Relaxed structures from a DFT study of the aqueous cleavage of the Hf-O bond of Hf(OH)3-OTi(OH)3 (a cluster model of doped or mixed HfO2) by H3PO4; 3 further explicit waters

They can include metastable forms and fragments. Learned potentials proposed many of the starting structures.

The reactants' complex (15 H, 1 Hf, 14 O, 1 P and 1 Ti atoms, singlet), relaxed in B3LYP-D4 in a continuum of water:
32
pbc="F F F"
O 2.137 -2.806 -3.022
Ti 1.3 -1.535 -2.019
O 2.496 -0.363 -1.143
O 0.285 -0.486 -3.101
O 0.309 -2.219 -0.726
Hf -0.582 -1.742 1.042
O -1.408 -0.488 2.709
O 0.46 -2.86 2.322
O 1.003 -0.121 1.161
O -0.682 1.584 -1.628
P 0.331 2.472 -0.94
O 1.786 2.188 -1.515
O 0.105 4.004 -1.331
O 0.331 2.412 0.566
O -2.189 -2.924 0.948
O -1.832 2.014 2.122
O -1.811 -0.231 -0.124
H 2.26 -3.733 -2.761
H 3.456 -0.504 -1.152
H -0.136 0.299 -2.662
H -0.963 -0.562 3.568
H 0.183 -3.617 2.855
H 0.717 0.829 1.074
H 1.704 -0.223 0.472
H -1.576 0.497 2.541
H 2.094 1.241 -1.397
H -2.978 -2.846 0.396
H -1.065 2.242 1.534
H -1.785 2.634 2.865
H -0.018 4.167 -2.282
H -1.377 0.476 -0.696
H -2.556 0.198 0.325

The products' complex (15 H, 1 Hf, 14 O, 1 P and 1 Ti atoms, singlet), relaxed in B3LYP-D4 in a continuum of water:
32
pbc="F F F"
O 2.266 -2.405 -1.682
Ti 2.828 -0.598 -1.748
O 4.529 -0.486 -2.446
O 1.637 0.448 -2.782
O 2.729 0.004 -0.159
Hf -1.372 0.945 0.036
O -0.623 1.376 -1.994
O -1.908 2.754 0.672
O -1.872 0.187 2.032
O -0.373 -0.9 0.021
P 0.159 -1.985 0.975
O 1.498 -1.438 1.623
O 0.552 -3.23 0.088
O -0.798 -2.372 2.052
O -3.094 0.462 -0.835
O -3.659 1.262 3.643
O 0.737 1.608 0.492
H 2.416 -2.982 -2.448
H 5.293 -0.12 -1.975
H 1.689 0.41 -3.75
H 0.283 1.021 -2.31
H -1.552 3.326 1.364
H -2.559 0.566 2.654
H -1.687 -0.758 2.25
H -1.251 1.249 -2.723
H 2.059 -0.898 0.974
H -3.266 -0.16 -1.554
H -4.494 1.421 3.174
H -3.9 0.691 4.389
H 1.222 -2.985 -0.64
H 0.984 2.54 0.389
H 1.528 1.049 0.218

An intermediate (15 H, 1 Hf, 14 O, 1 P and 1 Ti atoms, singlet), relaxed in B3LYP-D4 in a continuum of water:
32
pbc="F F F"
O 2.98 0.452 -0.684
Ti 2.869 -1.051 0.402
O 4.473 -1.425 1.169
O 2.264 -2.523 -0.586
O 1.642 -0.606 1.567
Hf -0.197 0.316 1.476
O -1.284 -1.296 2.123
O -0.127 1.337 3.147
O 0.839 1.878 0.209
O -0.027 -2.579 -1.864
P -1.164 -1.771 -1.118
O -2.241 -1.441 -2.103
O -1.699 -2.721 0.035
O -0.527 -0.559 -0.438
O -2.845 1.165 -1.624
O -0.542 2.681 -1.928
O -2.032 1.463 0.888
H 3.782 0.732 -1.152
H 4.694 -1.361 2.111
H 2.893 -3.18 -0.924
H -1.573 -1.459 3.031
H -0.235 1.882 3.931
H 0.306 2.221 -0.566
H 0.855 -2.599 -1.37
H -2.712 0.21 -1.872
H -1.604 -2.278 0.951
H -3.738 1.407 -1.908
H -0.776 3.621 -1.939
H 1.68 1.524 -0.182
H -1.402 2.199 -1.917
H -2.404 1.379 -0.038
H -2.15 2.382 1.173

An intermediate (15 H, 1 Hf, 14 O, 1 P and 1 Ti atoms, singlet), relaxed in B3LYP-D4 in a continuum of water:
32
pbc="F F F"
O -0.969 1.21 -2.545
Ti -1.324 -0.661 -2.437
O -1.573 -1.311 -3.932
O -2.833 -0.867 -1.337
O 0.174 -1.542 -1.537
Hf 0.807 -1.364 0.536
O -0.807 -2.306 1.26
O 2.028 -2.892 0.481
O 2.438 -0.014 -0.286
O -1.552 2.407 -0.235
P -1.39 1.362 0.948
O -2.677 0.436 0.93
O -1.329 2.084 2.251
O -0.174 0.497 0.602
O 0.611 1.189 3.885
O 1.622 1.884 -1.898
O 1.6 -0.775 2.51
H -1.154 1.703 -3.359
H -2.8 -0.09 0.073
H -3.661 -1.294 -1.6
H -1.642 -1.834 1.391
H 0.677 -2.191 -2.057
H 2.166 0.717 -0.927
H -1.361 2.022 -1.144
H 1.938 -1.448 3.121
H 2.751 -3.525 0.48
H -0.104 1.575 3.312
H 0.704 1.637 -2.171
H 3.223 -0.444 -0.658
H 2.128 1.939 -2.722
H 1.225 -0.005 3.058
H 1.259 1.9 4.006
